Relaxed structures from a DFT study of interstitial Na at the single Shockley stacking fault (3,1) on (0001) in SiC (P63mc); 4H polytype

They can include metastable forms, forms that only their symmetry keeps from distorting, and reference structures, such as a clean host or a free molecule. Many lattices were held, and may come from another functional. Learned potentials proposed many of the starting structures, and made any amorphous part.

A periodic cell with the fault and a point defect at one site (144 C, 1 Na and 144 Si atoms, charge +1), relaxed in r2SCAN:
289
Lattice="9.2277 -5.3276 0 0 10.6552 0 -1.538 -0.8879 30.2142" pbc="T T T"
Si 4.614 -2.664 0.003
Si 7.69 -2.664 0.003
Si 0.001 -0.001 0.003
Si 3.076 -0.001 0.003
Si 6.152 -0.001 0.003
Si 1.538 2.663 0.003
Si 4.614 2.663 0.003
Si 7.69 2.663 0.003
Si 0.001 5.327 0.003
Si 3.076 5.327 0.003
Si 6.152 5.327 0.003
Si 1.539 7.991 0.003
C 4.614 -2.664 1.894
C 7.69 -2.664 1.894
C 0 -0.001 1.894
C 3.076 -0.001 1.894
C 6.152 -0.001 1.894
C 1.538 2.663 1.894
C 4.614 2.663 1.894
C 7.69 2.663 1.894
C 0 5.327 1.894
C 3.076 5.327 1.894
C 6.152 5.327 1.894
C 1.538 7.991 1.894
Si 7.69 -4.44 2.513
Si 3.076 -1.777 2.513
Si 6.152 -1.777 2.513
Si 1.538 0.887 2.513
Si 4.614 0.887 2.513
Si 7.69 0.887 2.513
Si 0 3.551 2.513
Si 3.076 3.551 2.513
Si 6.152 3.551 2.513
Si 1.538 6.215 2.513
Si 4.614 6.215 2.513
Si 0 8.879 2.513
C 7.688 -4.441 4.4
C 3.074 -1.777 4.4
C 6.151 -1.777 4.4
C 1.537 0.887 4.401
C 4.612 0.887 4.4
C 7.689 0.886 4.4
C -0.001 3.55 4.401
C 3.074 3.55 4.401
C 6.15 3.55 4.4
C 1.536 6.214 4.4
C 4.612 6.214 4.4
C -0.001 8.878 4.4
Si 6.15 -3.553 5.024
Si 1.536 -0.889 5.025
Si 4.612 -0.889 5.024
Si 7.688 -0.889 5.025
Si -0.002 1.774 5.025
Si 3.074 1.774 5.025
Si 6.15 1.774 5.024
Si 1.536 4.438 5.025
Si 4.612 4.438 5.025
Si 7.688 4.438 5.024
Si -0.001 7.102 5.024
Si 3.074 7.102 5.024
C 6.15 -3.554 6.919
C 1.536 -0.889 6.92
C 4.612 -0.89 6.919
C 7.688 -0.89 6.92
C -0.002 1.774 6.921
C 3.074 1.774 6.921
C 6.15 1.774 6.919
C 1.536 4.438 6.921
C 4.612 4.438 6.92
C 7.687 4.438 6.919
C -0.002 7.102 6.919
C 3.074 7.102 6.919
Si 7.687 -4.442 7.535
Si 3.075 -1.777 7.534
Si 6.15 -1.778 7.534
Si 1.536 0.886 7.536
Si 4.613 0.886 7.535
Si 7.689 0.887 7.534
Si 6.15 3.549 7.534
Si -0.002 3.55 7.536
Si 3.074 3.55 7.536
Si 1.536 6.215 7.535
Si 4.611 6.215 7.534
Si -0.003 8.878 7.534
C 7.686 -4.443 9.427
C 3.077 -1.776 9.425
C 6.151 -1.779 9.425
C 1.537 0.887 9.429
C 4.616 0.885 9.427
C 7.691 0.888 9.425
C 6.151 3.548 9.425
C -0.001 3.551 9.429
C 3.075 3.551 9.429
C 1.537 6.218 9.427
C 4.611 6.216 9.425
C -0.003 8.879 9.425
Si 7.687 -2.666 10.046
Si -0.003 -0.002 10.047
Si 3.077 -0.002 10.047
Si 6.158 -0.005 10.043
Si 4.615 2.661 10.046
Si 0 5.329 10.046
Si 3.075 5.329 10.046
Si 6.144 5.323 10.043
Si 1.537 7.999 10.044
Si 4.613 -2.665 10.051
Si 1.537 2.663 10.052
Si 7.689 2.663 10.051
C 7.687 -2.671 11.947
C -0.007 0 11.947
C 3.084 0.001 11.947
C 6.17 -0.01 11.94
C 4.617 2.657 11.947
C 0.005 5.333 11.947
C 3.072 5.333 11.947
C 6.135 5.317 11.94
C 1.539 8.011 11.94
C 4.614 -2.664 11.952
C 1.538 2.663 11.952
C 7.69 2.663 11.952
Si 7.667 -4.453 12.532
Si 4.638 0.874 12.532
Si 1.539 6.242 12.532
Si 3.081 -1.77 12.569
Si 6.155 -1.782 12.569
Si 1.538 0.882 12.557
Si 7.698 0.889 12.569
Si 6.15 3.545 12.569
Si -0.004 3.554 12.557
Si 3.081 3.554 12.557
Si 4.608 6.216 12.569
Si -0.004 8.885 12.569
C 7.594 -4.496 14.427
C 4.712 0.831 14.427
C 1.539 0.864 14.447
C -0.02 3.564 14.447
C 3.098 3.564 14.447
C 1.539 6.328 14.427
C 3.087 -1.76 14.467
C 6.162 -1.793 14.467
C 7.71 0.889 14.467
C 6.145 3.535 14.467
C 4.597 6.216 14.467
C -0.008 8.895 14.467
Si -0.176 1.673 15.019
Si 3.255 1.674 15.019
Si 1.54 4.644 15.019
Si 6.115 -3.556 15.101
Si 1.54 -0.894 15.1
Si 4.638 -0.92 15.101
Si 7.686 -0.885 15.1
Si 6.192 1.772 15.101
Si 4.621 4.443 15.1
Si 7.669 4.408 15.101
Si -0.014 7.139 15.101
Si 3.093 7.138 15.101
Na 1.539 2.663 15.747
C 6.147 -3.556 16.988
C 1.54 -0.884 16.993
C 4.623 -0.892 16.988
C 7.695 -0.89 16.993
C -0.025 1.76 17.013
C 3.105 1.761 17.013
C 6.161 1.772 16.988
C 4.613 4.438 16.992
C 7.685 4.436 16.988
C 1.54 4.471 17.013
C 0.002 7.112 16.988
C 3.078 7.112 16.988
Si 4.616 -2.664 17.63
Si 7.678 -2.666 17.638
Si -0.007 -0.011 17.637
Si 3.087 -0.011 17.638
Si 6.158 -0.002 17.63
Si 4.63 2.662 17.637
Si 7.692 2.664 17.63
Si -0.003 5.341 17.637
Si 3.083 5.341 17.637
Si 6.149 5.325 17.63
Si 1.54 7.997 17.63
Si 1.54 2.664 17.855
C 4.616 -2.664 19.519
C 7.691 -2.663 19.529
C 0.002 -0.002 19.529
C 3.078 -0.002 19.529
C 6.154 0 19.52
C 4.617 2.665 19.529
C 7.692 2.664 19.519
C 0.001 5.329 19.529
C 3.079 5.328 19.529
C 6.154 5.327 19.52
C 1.54 7.991 19.52
C 1.54 2.664 19.642
Si 6.151 -3.553 20.16
Si 1.54 -0.891 20.164
Si 4.619 -0.891 20.16
Si 7.689 -0.887 20.164
Si -0.024 1.761 20.196
Si 3.104 1.761 20.195
Si 6.157 1.775 20.16
Si 4.619 4.441 20.164
Si 7.689 4.437 20.16
Si 1.54 4.469 20.195
Si 0.001 7.107 20.16
Si 3.079 7.107 20.16
C 6.152 -3.553 22.047
C 4.617 -0.89 22.047
C 6.155 1.775 22.047
C 7.69 4.438 22.047
C 0.001 7.105 22.047
C 3.078 7.105 22.047
C 1.54 -0.888 22.051
C 7.692 -0.889 22.05
C -0.005 1.771 22.068
C 3.084 1.771 22.068
C 1.539 4.447 22.068
C 4.615 4.439 22.051
Si 4.615 -2.664 22.678
Si 7.686 -2.663 22.685
Si 0 -0.006 22.685
Si 3.079 -0.006 22.685
Si 6.153 -0.001 22.678
Si 1.54 2.663 22.686
Si 4.621 2.664 22.685
Si 7.691 2.663 22.678
Si -0.002 5.332 22.685
Si 3.081 5.331 22.685
Si 6.153 5.327 22.678
Si 1.54 7.991 22.678
C 4.615 -2.665 24.558
C 7.689 -2.664 24.563
C 0.001 -0.003 24.563
C 3.077 -0.003 24.563
C 6.152 0 24.559
C 1.539 2.663 24.563
C 4.617 2.664 24.562
C 7.691 2.663 24.559
C -0.001 5.328 24.563
C 3.079 5.328 24.562
C 6.154 5.327 24.559
C 1.539 7.99 24.559
Si 7.691 -4.441 25.194
Si 3.077 -1.778 25.194
Si 6.151 -1.776 25.194
Si 1.539 0.886 25.194
Si 4.615 0.887 25.194
Si 7.689 0.888 25.194
Si 0 3.552 25.194
Si 3.078 3.552 25.194
Si 6.154 3.552 25.194
Si 1.539 6.215 25.194
Si 4.616 6.216 25.194
Si 0.001 8.877 25.194
C 7.691 -4.44 27.081
C 3.077 -1.777 27.081
C 6.152 -1.776 27.081
C 1.539 0.887 27.082
C 4.615 0.887 27.081
C 7.69 0.888 27.081
C 0.001 3.551 27.081
C 3.077 3.551 27.081
C 6.153 3.552 27.081
C 1.539 6.215 27.081
C 4.615 6.215 27.081
C 0.001 8.878 27.082
Si 4.615 -2.665 27.705
Si 7.69 -2.664 27.705
Si 0.001 -0.001 27.705
Si 3.077 -0.001 27.705
Si 6.152 -0.001 27.705
Si 1.539 2.663 27.705
Si 4.615 2.663 27.705
Si 7.691 2.663 27.705
Si 0 5.327 27.705
Si 3.077 5.327 27.705
Si 6.153 5.327 27.705
Si 1.539 7.99 27.705
C 4.615 -2.664 29.589
C 7.69 -2.664 29.588
C 0.001 -0.001 29.588
C 3.077 -0.001 29.588
C 6.153 -0.001 29.589
C 1.539 2.663 29.588
C 4.615 2.663 29.588
C 7.69 2.663 29.589
C 0.001 5.327 29.588
C 3.077 5.327 29.588
C 6.153 5.327 29.589
C 1.539 7.991 29.588

A periodic cell with the fault and a point defect at one site (144 C, 1 Na and 144 Si atoms, charge +1), relaxed in r2SCAN:
289
Lattice="9.2277 -5.3276 0 0 10.6552 0 -1.538 -0.8879 30.2142" pbc="T T T"
Si 4.615 -2.665 0.004
Si 7.691 -2.665 0.004
Si 0.001 -0.001 0.004
Si 3.077 -0.001 0.004
Si 6.153 -0.001 0.004
Si 1.539 2.663 0.004
Si 4.615 2.663 0.003
Si 7.691 2.663 0.004
Si 0.001 5.326 0.004
Si 3.077 5.326 0.004
Si 6.153 5.326 0.004
Si 1.539 7.99 0.004
C 4.615 -2.665 1.894
C 7.691 -2.665 1.894
C 0.001 -0.001 1.894
C 3.077 -0.001 1.894
C 6.153 -0.001 1.894
C 1.539 2.662 1.894
C 4.615 2.662 1.894
C 7.691 2.662 1.894
C 0.001 5.326 1.894
C 3.077 5.326 1.894
C 6.153 5.326 1.894
C 1.539 7.99 1.894
Si 7.691 -4.441 2.513
Si 3.077 -1.777 2.513
Si 6.152 -1.777 2.513
Si 1.539 0.886 2.514
Si 4.615 0.886 2.513
Si 7.69 0.886 2.513
Si 0.001 3.55 2.513
Si 3.077 3.55 2.513
Si 6.153 3.55 2.513
Si 1.539 6.214 2.513
Si 4.615 6.214 2.513
Si 0.001 8.878 2.513
C 7.689 -4.442 4.399
C 3.075 -1.778 4.4
C 6.151 -1.778 4.399
C 1.537 0.886 4.4
C 4.613 0.886 4.399
C 7.689 0.886 4.399
C -0.001 3.549 4.4
C 3.075 3.549 4.399
C 6.151 3.55 4.399
C 1.537 6.213 4.399
C 4.613 6.213 4.399
C -0.001 8.877 4.4
Si 6.151 -3.554 5.024
Si 1.537 -0.89 5.025
Si 4.613 -0.89 5.024
Si 7.689 -0.89 5.024
Si -0.001 1.774 5.025
Si 3.075 1.774 5.025
Si 6.151 1.774 5.024
Si 1.537 4.437 5.024
Si 4.613 4.437 5.024
Si 7.689 4.437 5.024
Si -0.001 7.101 5.024
Si 3.075 7.101 5.024
C 6.15 -3.554 6.918
C 1.537 -0.891 6.919
C 4.613 -0.89 6.919
C 7.688 -0.89 6.917
C -0.002 1.774 6.919
C 3.075 1.774 6.919
C 6.151 1.774 6.917
C 1.537 4.437 6.919
C 4.613 4.438 6.917
C 7.689 4.437 6.919
C -0.001 7.1 6.918
C 3.075 7.101 6.917
Si 7.687 -4.442 7.533
Si 3.075 -1.78 7.533
Si 6.151 -1.778 7.533
Si 1.537 0.886 7.534
Si 4.614 0.886 7.533
Si 7.689 0.886 7.533
Si 6.151 3.549 7.533
Si -0.002 3.55 7.533
Si 3.076 3.55 7.533
Si 1.537 6.213 7.533
Si 4.613 6.213 7.533
Si -0.001 8.876 7.533
C 7.686 -4.441 9.424
C 3.077 -1.781 9.424
C 6.152 -1.778 9.424
C 1.537 0.886 9.426
C 4.616 0.887 9.424
C 7.689 0.886 9.424
C 6.15 3.549 9.424
C -0.003 3.553 9.424
C 3.077 3.553 9.424
C 1.537 6.215 9.424
C 4.613 6.214 9.424
C -0.002 8.875 9.424
Si 4.617 -2.667 10.046
Si 7.689 -2.665 10.047
Si -0.006 -0.005 10.04
Si 3.081 -0.005 10.04
Si 6.155 -0.003 10.046
Si 1.538 2.668 10.04
Si 4.614 2.663 10.047
Si 7.686 2.66 10.046
Si 0 5.33 10.046
Si 3.075 5.33 10.046
Si 6.148 5.324 10.046
Si 1.537 7.989 10.047
C 4.622 -2.668 11.945
C 7.691 -2.665 11.949
C -0.009 -0.006 11.936
C 3.086 -0.006 11.936
C 6.159 -0.005 11.945
C 1.539 2.674 11.936
C 4.614 2.663 11.949
C 7.683 2.66 11.945
C 0.001 5.335 11.945
C 3.076 5.335 11.945
C 6.145 5.323 11.945
C 1.538 7.991 11.949
Si 7.679 -4.445 12.55
Si 3.086 -1.784 12.55
Si 1.538 0.887 12.509
Si 4.625 0.883 12.55
Si -0.001 3.563 12.55
Si 3.078 3.563 12.55
Si -0.009 8.872 12.55
Si 6.154 -1.777 12.569
Si 7.69 0.887 12.568
Si 6.151 3.55 12.569
Si 1.539 6.217 12.569
Si 4.614 6.215 12.568
C 7.655 -4.446 14.447
C 3.101 -1.804 14.447
C 1.539 0.888 14.364
C 4.651 0.882 14.448
C -0.011 3.586 14.447
C 3.089 3.586 14.448
C -0.022 8.852 14.447
C 6.152 -1.775 14.469
C 7.691 0.888 14.465
C 6.154 3.553 14.469
C 1.539 6.214 14.469
C 4.615 6.216 14.465
Si 1.539 -1.003 15.009
Si -0.099 1.834 15.009
Si 3.176 1.833 15.009
Si 6.134 -3.547 15.098
Si 4.619 -0.89 15.095
Si 7.678 -0.873 15.098
Si 6.172 1.781 15.098
Si 1.539 4.445 15.095
Si 7.687 4.437 15.095
Si 4.629 4.454 15.098
Si -0.004 7.085 15.098
Si 3.083 7.085 15.098
Na 1.538 0.888 16.352
C 6.142 -3.553 16.991
C 1.539 -0.981 17.026
C 4.647 -0.906 16.992
C 7.687 -0.878 16.991
C -0.08 1.822 17.026
C 3.156 1.822 17.026
C 6.163 1.774 16.991
C 4.619 4.45 16.991
C 7.659 4.422 16.992
C 1.539 4.477 16.992
C -0.006 7.096 16.991
C 3.084 7.096 16.991
Si 4.616 -2.678 17.634
Si 7.644 -2.637 17.648
Si 6.166 0.007 17.634
Si 7.69 2.65 17.634
Si 4.661 2.69 17.647
Si -0.011 5.336 17.634
Si 3.089 5.336 17.634
Si 6.14 5.334 17.634
Si 1.539 7.938 17.648
Si -0.096 -0.056 17.712
Si 3.173 -0.055 17.712
Si 1.539 2.775 17.712
C 4.614 -2.664 19.526
C 7.68 -2.657 19.534
C 6.154 0.002 19.526
C 4.626 2.671 19.534
C 7.692 2.663 19.526
C 0 5.328 19.526
C 3.079 5.328 19.526
C 6.153 5.33 19.526
C 1.539 7.979 19.534
C -0.01 -0.007 19.562
C 3.089 -0.006 19.562
C 1.539 2.678 19.562
Si 6.149 -3.552 20.169
Si 1.539 -0.901 20.173
Si 4.63 -0.896 20.182
Si 7.69 -0.884 20.169
Si -0.011 1.783 20.173
Si 3.089 1.783 20.173
Si 6.157 1.776 20.169
Si 4.617 4.444 20.169
Si 7.676 4.431 20.182
Si 1.539 4.458 20.182
Si -0.001 7.101 20.169
Si 3.08 7.101 20.169
C 6.152 -3.554 22.054
C 1.539 -0.89 22.054
C 4.62 -0.891 22.061
C 7.692 -0.887 22.054
C 0 1.776 22.054
C 3.079 1.776 22.054
C 6.154 1.774 22.054
C 1.539 4.446 22.061
C 4.614 4.441 22.054
C 7.685 4.436 22.061
C -0.001 7.103 22.054
C 3.079 7.103 22.054
Si 4.616 -2.667 22.687
Si 7.689 -2.663 22.683
Si -0.001 -0.001 22.683
Si 3.079 -0.001 22.683
Si 6.156 0 22.687
Si 1.539 2.665 22.683
Si 4.617 2.664 22.683
Si 7.69 2.661 22.687
Si 0 5.33 22.687
Si 3.079 5.33 22.687
Si 6.15 5.327 22.687
Si 1.539 7.989 22.683
C 4.615 -2.665 24.564
C 7.69 -2.664 24.562
C 0.001 -0.001 24.561
C 3.077 -0.001 24.561
C 6.154 0 24.564
C 1.539 2.663 24.561
C 4.615 2.663 24.562
C 7.691 2.662 24.564
C 0 5.328 24.564
C 3.078 5.328 24.564
C 6.152 5.327 24.564
C 1.539 7.99 24.562
Si 7.691 -4.44 25.196
Si 3.077 -1.777 25.196
Si 6.153 -1.776 25.197
Si 1.539 0.887 25.194
Si 4.615 0.888 25.195
Si 7.691 0.887 25.198
Si 0.001 3.551 25.195
Si 3.077 3.551 25.195
Si 6.153 3.551 25.197
Si 1.539 6.215 25.197
Si 4.615 6.215 25.198
Si 0.001 8.879 25.196
C 7.691 -4.44 27.082
C 3.077 -1.777 27.082
C 6.153 -1.777 27.083
C 1.539 0.887 27.081
C 4.615 0.887 27.082
C 7.691 0.887 27.084
C 0.001 3.551 27.082
C 3.077 3.551 27.082
C 6.153 3.551 27.083
C 1.539 6.215 27.083
C 4.615 6.215 27.084
C 0.001 8.879 27.082
Si 4.615 -2.665 27.707
Si 7.691 -2.665 27.707
Si 0.001 -0.001 27.706
Si 3.077 -0.001 27.706
Si 6.153 -0.001 27.707
Si 1.539 2.663 27.706
Si 4.615 2.663 27.707
Si 7.691 2.663 27.707
Si 0.001 5.327 27.707
Si 3.077 5.327 27.707
Si 6.153 5.327 27.707
Si 1.539 7.991 27.707
C 4.615 -2.665 29.589
C 7.691 -2.665 29.589
C 0.001 -0.001 29.589
C 3.077 -0.001 29.589
C 6.153 -0.001 29.589
C 1.539 2.663 29.589
C 4.615 2.663 29.589
C 7.691 2.663 29.589
C 0.001 5.326 29.589
C 3.077 5.326 29.589
C 6.153 5.327 29.589
C 1.539 7.99 29.589

A periodic cell with the fault and a point defect at one site (144 C, 1 Na and 144 Si atoms, charge +1), relaxed in r2SCAN:
289
Lattice="9.2277 -5.3276 0 0 10.6552 0 -1.538 -0.8879 30.2142" pbc="T T T"
Si 7.691 -2.664 0.009
Si 0.006 0.003 0.008
Si 3.073 -0.013 0.016
Si 6.158 -0.013 0.016
Si 9.225 0.003 0.008
Si 1.525 2.667 0.016
Si 7.705 2.667 0.016
Si 3.068 5.339 0.016
Si 6.163 5.339 0.015
Si 1.539 7.992 0.009
Si 4.616 7.986 0.008
Si 4.615 2.664 0.234
C 4.616 -2.663 1.899
C 7.692 -2.663 1.899
C 0.003 0.001 1.899
C 3.077 0 1.908
C 6.156 0 1.908
C 1.539 2.664 1.908
C 7.694 2.665 1.908
C 0.002 5.329 1.899
C 3.078 5.33 1.908
C 6.155 5.33 1.908
C 1.54 7.992 1.899
C 4.616 2.665 2.023
Si 7.695 -4.437 2.534
Si 3.078 -1.779 2.534
Si 6.155 -1.779 2.534
Si 1.538 0.888 2.537
Si 7.695 0.888 2.537
Si -0.001 3.554 2.534
Si 1.537 6.219 2.534
Si 4.616 6.219 2.537
Si 0.006 8.882 2.534
Si 4.616 0.859 2.57
Si 3.052 3.568 2.57
Si 6.18 3.568 2.57
C 7.694 -4.438 4.415
C 3.079 -1.777 4.415
C 6.154 -1.777 4.415
C 1.54 0.889 4.417
C 4.616 0.881 4.436
C 7.692 0.889 4.417
C 0.001 3.554 4.415
C 3.071 3.557 4.436
C 6.161 3.557 4.436
C 1.538 6.218 4.415
C 4.616 6.217 4.417
C 0.004 8.882 4.415
Si 6.155 -3.552 5.052
Si 1.542 -0.887 5.052
Si 4.616 -0.895 5.06
Si 7.691 -0.887 5.052
Si 0.002 1.778 5.052
Si 3.075 1.775 5.06
Si 6.157 1.775 5.06
Si 1.533 4.445 5.06
Si 4.616 4.444 5.06
Si 7.699 4.445 5.06
Si 0.002 7.106 5.052
Si 3.077 7.104 5.052
C 6.154 -3.552 6.939
C 1.54 -0.887 6.939
C 4.615 -0.89 6.944
C 7.69 -0.887 6.939
C 0.002 1.778 6.939
C 3.077 1.776 6.943
C 6.154 1.777 6.943
C 1.536 4.442 6.944
C 4.615 4.441 6.943
C 7.694 4.442 6.944
C 0.001 7.105 6.939
C 3.077 7.104 6.939
Si 7.692 -4.438 7.567
Si 3.077 -1.776 7.567
Si 6.154 -1.776 7.567
Si 1.539 0.888 7.567
Si 4.615 0.887 7.568
Si 7.692 0.889 7.567
Si 0 3.553 7.567
Si 3.076 3.553 7.568
Si 6.155 3.553 7.568
Si 1.538 6.218 7.567
Si 4.615 6.217 7.567
Si 0.003 8.881 7.567
C 7.691 -4.438 9.448
C 3.077 -1.775 9.448
C 6.153 -1.775 9.448
C 1.539 0.889 9.448
C 4.615 0.888 9.448
C 7.691 0.889 9.448
C 0.001 3.553 9.448
C 3.077 3.553 9.448
C 6.153 3.553 9.448
C 1.539 6.217 9.448
C 4.615 6.217 9.448
C 0.002 8.88 9.448
Si 4.615 -2.663 10.079
Si 7.691 -2.663 10.08
Si 0.001 0.001 10.079
Si 3.077 0.001 10.079
Si 6.153 0.001 10.079
Si 1.539 2.665 10.079
Si 4.615 2.665 10.079
Si 7.691 2.665 10.079
Si 0.001 5.328 10.079
Si 3.077 5.329 10.079
Si 6.153 5.329 10.079
Si 1.539 7.992 10.08
C 4.614 -2.663 11.969
C 7.69 -2.663 11.969
C 0 0 11.969
C 3.076 0 11.968
C 6.152 0 11.969
C 1.538 2.664 11.968
C 4.614 2.664 11.968
C 7.69 2.664 11.969
C 0 5.328 11.969
C 3.076 5.328 11.969
C 6.152 5.328 11.969
C 1.538 7.992 11.969
Si 7.69 -4.439 12.591
Si 3.076 -1.775 12.591
Si 6.152 -1.776 12.591
Si 1.538 0.888 12.59
Si 4.614 0.888 12.59
Si 7.69 0.888 12.591
Si 0 3.552 12.591
Si 3.076 3.552 12.59
Si 6.152 3.552 12.59
Si 1.538 6.216 12.591
Si 4.614 6.216 12.59
Si 0 8.88 12.591
C 7.69 -4.439 14.477
C 3.076 -1.776 14.477
C 6.152 -1.776 14.477
C 1.538 0.888 14.476
C 4.614 0.888 14.476
C 7.69 0.888 14.477
C 0 3.552 14.477
C 3.076 3.552 14.476
C 6.152 3.552 14.476
C 1.538 6.215 14.477
C 4.614 6.216 14.477
C 0 8.88 14.477
Si 6.152 -3.552 15.098
Si 1.538 -0.888 15.098
Si 4.614 -0.888 15.098
Si 7.69 -0.888 15.098
Si 0 1.776 15.098
Si 3.076 1.776 15.098
Si 6.152 1.776 15.098
Si 1.538 4.439 15.098
Si 4.614 4.439 15.098
Si 7.69 4.44 15.098
Si 0 7.104 15.098
Si 3.076 7.103 15.098
C 6.151 -3.552 16.986
C 1.538 -0.888 16.986
C 4.613 -0.888 16.986
C 7.689 -0.888 16.986
C 0 1.775 16.986
C 3.075 1.775 16.986
C 6.151 1.775 16.986
C 1.538 4.439 16.986
C 4.613 4.439 16.986
C 7.689 4.439 16.986
C -0.001 7.103 16.986
C 3.075 7.103 16.986
Si 4.613 -2.664 17.609
Si 7.69 -2.664 17.609
Si 0 0 17.61
Si 3.075 0 17.611
Si 6.151 0 17.61
Si 1.538 2.663 17.611
Si 4.613 2.663 17.611
Si 7.688 2.663 17.609
Si 0 5.327 17.609
Si 3.075 5.327 17.61
Si 6.151 5.327 17.609
Si 1.537 7.991 17.609
C 4.612 -2.664 19.503
C 7.689 -2.665 19.503
C -0.001 -0.001 19.505
C 3.074 0 19.507
C 6.15 -0.001 19.505
C 1.537 2.662 19.507
C 4.612 2.662 19.507
C 7.688 2.662 19.503
C -0.001 5.326 19.503
C 3.074 5.326 19.505
C 6.15 5.326 19.503
C 1.537 7.991 19.503
Si 6.15 -3.553 20.121
Si 1.536 -0.889 20.126
Si 4.612 -0.889 20.126
Si 7.688 -0.889 20.123
Si -0.001 1.775 20.126
Si 3.074 1.775 20.13
Si 6.15 1.775 20.126
Si 1.536 4.438 20.126
Si 4.612 4.438 20.126
Si 7.688 4.438 20.123
Si -0.002 7.102 20.121
Si 3.074 7.102 20.123
C 6.15 -3.553 22.015
C 1.536 -0.89 22.024
C 4.613 -0.89 22.024
C 7.689 -0.89 22.019
C -0.002 1.774 22.024
C 3.074 1.774 22.032
C 6.151 1.774 22.024
C 1.536 4.439 22.024
C 4.612 4.439 22.024
C 7.687 4.438 22.019
C -0.002 7.102 22.015
C 3.074 7.103 22.019
Si 4.615 -2.668 22.632
Si 7.685 -2.666 22.632
Si -0.004 -0.003 22.637
Si 3.074 -0.004 22.641
Si 6.153 -0.003 22.637
Si 1.534 2.664 22.641
Si 4.615 2.664 22.641
Si 7.692 2.662 22.631
Si -0.003 5.33 22.632
Si 3.074 5.329 22.637
Si 6.151 5.33 22.631
Si 1.534 7.987 22.632
C 4.618 -2.673 24.524
C 7.68 -2.665 24.524
C -0.005 -0.004 24.528
C 3.075 -0.009 24.542
C 6.155 -0.004 24.528
C 1.53 2.667 24.542
C 4.62 2.667 24.542
C 7.698 2.662 24.524
C -0.005 5.335 24.524
C 3.075 5.332 24.528
C 6.155 5.335 24.524
C 1.532 7.983 24.524
Si 3.075 -1.805 25.125
Si -0.025 3.565 25.125
Si 6.175 3.565 25.125
Si 7.691 -4.436 25.157
Si 6.146 -1.777 25.157
Si 1.527 0.881 25.15
Si 4.623 0.881 25.151
Si 7.686 0.892 25.157
Si 3.075 3.562 25.15
Si 1.534 6.21 25.157
Si 4.616 6.21 25.157
Si 0.005 8.878 25.157
C 3.076 -1.89 27.023
C 1.519 0.876 27.044
C 4.633 0.876 27.045
C -0.098 3.609 27.023
C 3.076 3.574 27.045
C 6.25 3.608 27.023
C 7.699 -4.423 27.061
C 6.132 -1.777 27.061
C 7.681 0.905 27.061
C 1.528 6.199 27.061
C 4.625 6.198 27.06
C 0.02 8.878 27.06
Si 3.076 -0.204 27.609
Si 1.362 2.766 27.609
Si 4.79 2.765 27.609
Si 4.63 -2.7 27.695
Si 7.651 -2.66 27.695
Si -0.004 -0.003 27.693
Si 6.157 -0.003 27.693
Si 7.729 2.668 27.694
Si 3.077 5.333 27.693
Si -0.023 5.359 27.695
Si 6.175 5.359 27.695
Si 1.522 7.955 27.695
Na 3.075 1.775 28.342
C 4.616 -2.672 29.581
C 7.684 -2.659 29.581
C 0.005 0.002 29.585
C 3.077 -0.032 29.605
C 6.15 0.002 29.585
C 1.511 2.68 29.605
C 4.642 2.68 29.604
C 7.699 2.668 29.581
C -0.006 5.333 29.581
C 3.077 5.324 29.585
C 6.161 5.332 29.581
C 1.539 7.983 29.581
